Relaxed structures: FrLiMgTe2

In FrLiMgTe2, one Fr atom in 5 was replaced by Rb or Cs. All runs used one cell of 25 atoms, in which the atoms and the lattice relaxed.

FrLiMgTe2 (I-4m2), relaxed in r2SCAN+SOC:
{"group": "I-4m2", "cell": {"a": 4.675, "c": 15.953}, "sites": [["Fr", "2a", 0, 0, 0], ["Li", "2c", 0, 0.5, 0.25], ["Mg", "2d", 0, 0.5, 0.75], ["Te", "4e", 0, 0, 0.3492]]}

FrLiMgTe2 (I-4m2), relaxed in HISS:
{"group": "I-4m2", "cell": {"a": 4.66, "c": 15.894}, "sites": [["Fr", "2a", 0, 0, 0], ["Li", "2c", 0, 0.5, 0.25], ["Mg", "2d", 0, 0.5, 0.75], ["Te", "4e", 0, 0, 0.3492]]}

Rb substituting for Fr in FrLiMgTe2 (I-4m2), 1 in 5, relaxed in HSE06:
{"group": "I-4", "cell": {"a": 10.407, "c": 15.874}, "sites": [["Fr", "8g", 0.1, 0.3002, 0.5001], ["Li", "2d", 0, 0.5, 0.75], ["Li", "8g", 0.1003, 0.8002, 0.2506], ["Mg", "2c", 0, 0.5, 0.25], ["Mg", "8g", 0.1004, 0.8002, 0.7495], ["Rb", "2a", 0, 0, 0], ["Te", "4e", 0, 0, 0.3503], ["Te", "8g", 0.0987, 0.2986, 0.1501], ["Te", "8g", 0.0991, 0.2984, 0.8498]]}

Rb substituting for Fr in FrLiMgTe2 (I-4m2), 1 in 5, relaxed in PBEsol:
{"group": "I-4", "cell": {"a": 10.297, "c": 15.497}, "sites": [["Fr", "8g", 0.0999, 0.3001, 0.5001], ["Li", "2d", 0, 0.5, 0.75], ["Li", "8g", 0.1003, 0.8002, 0.2507], ["Mg", "2c", 0, 0.5, 0.25], ["Mg", "8g", 0.1005, 0.8001, 0.7494], ["Rb", "2a", 0, 0, 0], ["Te", "4e", 0, 0, 0.354], ["Te", "8g", 0.0987, 0.2985, 0.1464], ["Te", "8g", 0.099, 0.2983, 0.8536]]}

Rb substituting for Fr in FrLiMgTe2 (I-4m2), 1 in 5, relaxed in r2SCAN:
{"group": "I-4", "cell": {"a": 10.424, "c": 15.847}, "sites": [["Fr", "8g", 0.0998, 0.3, 0.5], ["Li", "2d", 0, 0.5, 0.75], ["Li", "8g", 0.1003, 0.8003, 0.2505], ["Mg", "2c", 0, 0.5, 0.25], ["Mg", "8g", 0.1005, 0.8002, 0.7495], ["Rb", "2a", 0, 0, 0], ["Te", "4e", 0, 0, 0.3505], ["Te", "8g", 0.0987, 0.2985, 0.1498], ["Te", "8g", 0.099, 0.2983, 0.8501]]}

Rb substituting for Fr in FrLiMgTe2 (I-4m2), 1 in 5, relaxed in r2SCAN+SOC:
{"group": "I-4", "cell": {"a": 10.424, "c": 15.837}, "sites": [["Fr", "8g", 0.1, 0.3002, 0.5001], ["Li", "2d", 0, 0.5, 0.75], ["Li", "8g", 0.1003, 0.8002, 0.2507], ["Mg", "2c", 0, 0.5, 0.25], ["Mg", "8g", 0.1005, 0.8002, 0.7494], ["Rb", "2a", 0, 0, 0], ["Te", "4e", 0, 0, 0.3507], ["Te", "8g", 0.0986, 0.2985, 0.1497], ["Te", "8g", 0.0991, 0.2983, 0.8502]]}

Rb substituting for Fr in FrLiMgTe2 (I-4m2), 1 in 5, relaxed in HISS:
{"group": "I-4", "cell": {"a": 10.393, "c": 15.79}, "sites": [["Fr", "8g", 0.1002, 0.3003, 0.5001], ["Li", "2d", 0, 0.5, 0.75], ["Li", "8g", 0.1003, 0.8002, 0.2507], ["Mg", "2c", 0, 0.5, 0.25], ["Mg", "8g", 0.1004, 0.8002, 0.7495], ["Rb", "2a", 0, 0, 0], ["Te", "4e", 0, 0, 0.3506], ["Te", "8g", 0.0988, 0.2987, 0.1499], ["Te", "8g", 0.0992, 0.2985, 0.85]]}

Cs substituting for Fr in FrLiMgTe2 (I-4m2), 1 in 5, relaxed in HSE06:
{"group": "I-4", "cell": {"a": 10.426, "c": 15.951}, "sites": [["Cs", "2a", 0, 0, 0], ["Fr", "8g", 0.1, 0.3, 0.5], ["Li", "2d", 0, 0.5, 0.75], ["Li", "8g", 0.1001, 0.8001, 0.2502], ["Mg", "2c", 0, 0.5, 0.25], ["Mg", "8g", 0.1002, 0.8, 0.7498], ["Te", "4e", 0, 0, 0.3493], ["Te", "8g", 0.0996, 0.2996, 0.1508], ["Te", "8g", 0.0997, 0.2995, 0.8491]]}

Cs substituting for Fr in FrLiMgTe2 (I-4m2), 1 in 5, relaxed in PBEsol:
{"group": "I-4", "cell": {"a": 10.314, "c": 15.565}, "sites": [["Cs", "2a", 0, 0, 0], ["Fr", "8g", 0.0999, 0.3, 0.5], ["Li", "2d", 0, 0.5, 0.75], ["Li", "8g", 0.1001, 0.8001, 0.2502], ["Mg", "2c", 0, 0.5, 0.25], ["Mg", "8g", 0.1002, 0.8, 0.7498], ["Te", "4e", 0, 0, 0.353], ["Te", "8g", 0.0996, 0.2995, 0.1471], ["Te", "8g", 0.0996, 0.2994, 0.853]]}

Cs substituting for Fr in FrLiMgTe2 (I-4m2), 1 in 5, relaxed in r2SCAN:
{"group": "I-4", "cell": {"a": 10.443, "c": 15.933}, "sites": [["Cs", "2a", 0, 0, 0], ["Fr", "8g", 0.0999, 0.3, 0.5], ["Li", "2d", 0, 0.5, 0.75], ["Li", "8g", 0.1001, 0.8, 0.2501], ["Mg", "2c", 0, 0.5, 0.25], ["Mg", "8g", 0.1002, 0.8, 0.7499], ["Te", "4e", 0, 0, 0.3494], ["Te", "8g", 0.0997, 0.2995, 0.1506], ["Te", "8g", 0.0997, 0.2994, 0.8494]]}

Cs substituting for Fr in FrLiMgTe2 (I-4m2), 1 in 5, relaxed in r2SCAN+SOC:
{"group": "I-4", "cell": {"a": 10.443, "c": 15.916}, "sites": [["Cs", "2a", 0, 0, 0], ["Fr", "8g", 0.1, 0.3, 0.5], ["Li", "2d", 0, 0.5, 0.75], ["Li", "8g", 0.1001, 0.8001, 0.2502], ["Mg", "2c", 0, 0.5, 0.25], ["Mg", "8g", 0.1002, 0.8, 0.7498], ["Te", "4e", 0, 0, 0.3497], ["Te", "8g", 0.0996, 0.2995, 0.1504], ["Te", "8g", 0.0997, 0.2994, 0.8496]]}

Cs substituting for Fr in FrLiMgTe2 (I-4m2), 1 in 5, relaxed in HISS:
{"group": "I-4", "cell": {"a": 10.411, "c": 15.859}, "sites": [["Cs", "2a", 0, 0, 0], ["Fr", "8g", 0.1, 0.3001, 0.5], ["Li", "2d", 0, 0.5, 0.75], ["Li", "8g", 0.1001, 0.8001, 0.2502], ["Mg", "2c", 0, 0.5, 0.25], ["Mg", "8g", 0.1001, 0.8001, 0.7498], ["Te", "4e", 0, 0, 0.3496], ["Te", "8g", 0.0996, 0.2996, 0.1505], ["Te", "8g", 0.0997, 0.2995, 0.8495]]}
